Relaxed structures from a DFT study of gaseous Zr(CH2SiMe3)Cl3; name: trichloro(trimethylsilylmethyl)zirconium

They can include metastable forms and fragments. An ion may have rearranged or come apart. Learned potentials proposed many of the starting structures.

The neutral form of Zr(CH2SiMe3)Cl3 (4 C, 3 Cl, 11 H, 1 Si and 1 Zr atoms, singlet), relaxed in ωB97X-D3(BJ):
20
pbc="F F F"
Zr 2.059 1.791 -0.315
C -0.84 -1.954 1.152
Si -0.472 -0.414 0.155
C -2.003 0.651 0.033
C 0.094 -0.926 -1.559
C 0.888 0.572 1
H 0.051 -2.598 1.23
H -1.161 -1.697 2.174
H -1.643 -2.545 0.683
H -1.81 1.574 -0.535
H -2.365 0.935 1.035
H -2.815 0.106 -0.475
H 0.283 -0.064 -2.22
H 1.011 -1.534 -1.52
H -0.689 -1.533 -2.043
H 0.467 1.19 1.814
H 1.627 -0.122 1.448
Cl 3.565 0.359 -1.375
Cl 0.587 2.901 -1.746
Cl 3.165 3.306 1.066

The cation of Zr(CH2SiMe3)Cl3 (4 C, 3 Cl, 11 H, 1 Si and 1 Zr atoms, charge +1, doublet), relaxed in ωB97X-D3(BJ):
20
pbc="F F F"
Zr 1.111 1.66 -0.727
C -1.118 -1.975 1.08
Si -0.278 -0.52 0.316
C -1.45 0.949 0.134
C 0.431 -0.947 -1.383
C 1.166 0.085 1.352
H -0.418 -2.818 1.181
H -1.506 -1.719 2.077
H -1.96 -2.29 0.443
H -1.231 1.923 -0.341
H -1.804 1.203 1.146
H -2.303 0.569 -0.452
H 0.879 -0.256 -2.122
H 1.179 -1.743 -1.24
H -0.427 -1.367 -1.936
H 1.006 0.698 2.248
H 2.145 -0.41 1.325
Cl 3.302 1.145 -1.129
Cl 0.204 2.392 -2.706
Cl 1.072 3.422 0.733

The anion of Zr(CH2SiMe3)Cl3 (4 C, 3 Cl, 11 H, 1 Si and 1 Zr atoms, charge -1, doublet), relaxed in ωB97X-D3(BJ):
20
pbc="F F F"
Zr 1.989 1.895 -0.337
C -0.971 -1.99 1.12
Si -0.366 -0.442 0.211
C -1.823 0.748 0.108
C 0.065 -0.984 -1.539
C 1.05 0.383 1.047
H -0.165 -2.741 1.182
H -1.277 -1.742 2.151
H -1.832 -2.456 0.61
H -1.551 1.638 -0.482
H -2.131 1.085 1.112
H -2.693 0.271 -0.374
H 0.282 -0.118 -2.187
H 0.957 -1.631 -1.549
H -0.776 -1.539 -1.989
H 0.688 0.921 1.944
H 1.836 -0.329 1.367
Cl 3.53 0.361 -1.444
Cl 0.824 2.967 -2.197
Cl 2.365 3.703 1.245

The neutral form of Zr(CH2SiMe3)Cl2 (4 C, 2 Cl, 11 H, 1 Si and 1 Zr atoms, doublet), relaxed in ωB97X-D3(BJ):
19
pbc="F F F"
Zr -1.259 1.034 2.247
C 0.063 1.454 -1.148
Si 0.123 -0.264 -0.396
C 1.673 -0.438 0.649
C 0.155 -1.539 -1.767
C -1.371 -0.488 0.71
H 0.119 2.252 -0.388
H 0.906 1.604 -1.841
H -0.87 1.606 -1.715
H 1.748 0.341 1.427
H 1.699 -1.415 1.158
H 2.576 -0.36 0.022
H -0.745 -1.46 -2.398
H 1.037 -1.403 -2.414
H 0.189 -2.56 -1.355
H -1.354 -1.499 1.16
H -2.297 -0.375 0.115
Cl -2.311 3.076 1.741
Cl -0.08 0.434 4.192

The cation of Zr(CH2SiMe3)Cl2 (4 C, 2 Cl, 11 H, 1 Si and 1 Zr atoms, charge +1, singlet), relaxed in ωB97X-D3(BJ):
19
pbc="F F F"
Zr -0.327 0.179 2.238
C -0.119 1.411 -1.67
Si -0.156 -0.073 -0.571
C 1.392 0.257 0.691
C 0.245 -1.719 -1.306
C -1.625 -0.115 0.589
H -0.272 2.341 -1.1
H 0.833 1.488 -2.217
H -0.931 1.338 -2.411
H 1.517 1.252 1.181
H 1.751 -0.546 1.379
H 2.177 0.271 -0.079
H -0.54 -2 -2.027
H 1.206 -1.703 -1.843
H 0.287 -2.506 -0.537
H -2.144 -1.087 0.579
H -2.327 0.715 0.413
Cl -0.726 2.23 3.186
Cl -0.241 -1.732 3.505

The anion of Zr(CH2SiMe3)Cl2 (4 C, 2 Cl, 11 H, 1 Si and 1 Zr atoms, charge -1, singlet), relaxed in ωB97X-D3(BJ):
19
pbc="F F F"
Zr 0.537 -0.499 2.945
C 0.427 -0.527 -2.249
Si -0.013 0.004 -0.485
C 0.359 1.844 -0.36
C -1.868 -0.244 -0.29
C 0.909 -0.937 0.796
H 1.503 -0.381 -2.442
H -0.137 0.051 -3.002
H 0.203 -1.596 -2.4
H -0.167 2.412 -1.146
H 1.44 2.032 -0.464
H 0.046 2.235 0.621
H -2.426 0.293 -1.077
H -2.207 0.125 0.691
H -2.129 -1.314 -0.353
H 0.694 -2.025 0.733
H 2.005 -0.784 0.7
Cl 1.93 -1.892 4.346
Cl -1.103 1.2 3.436
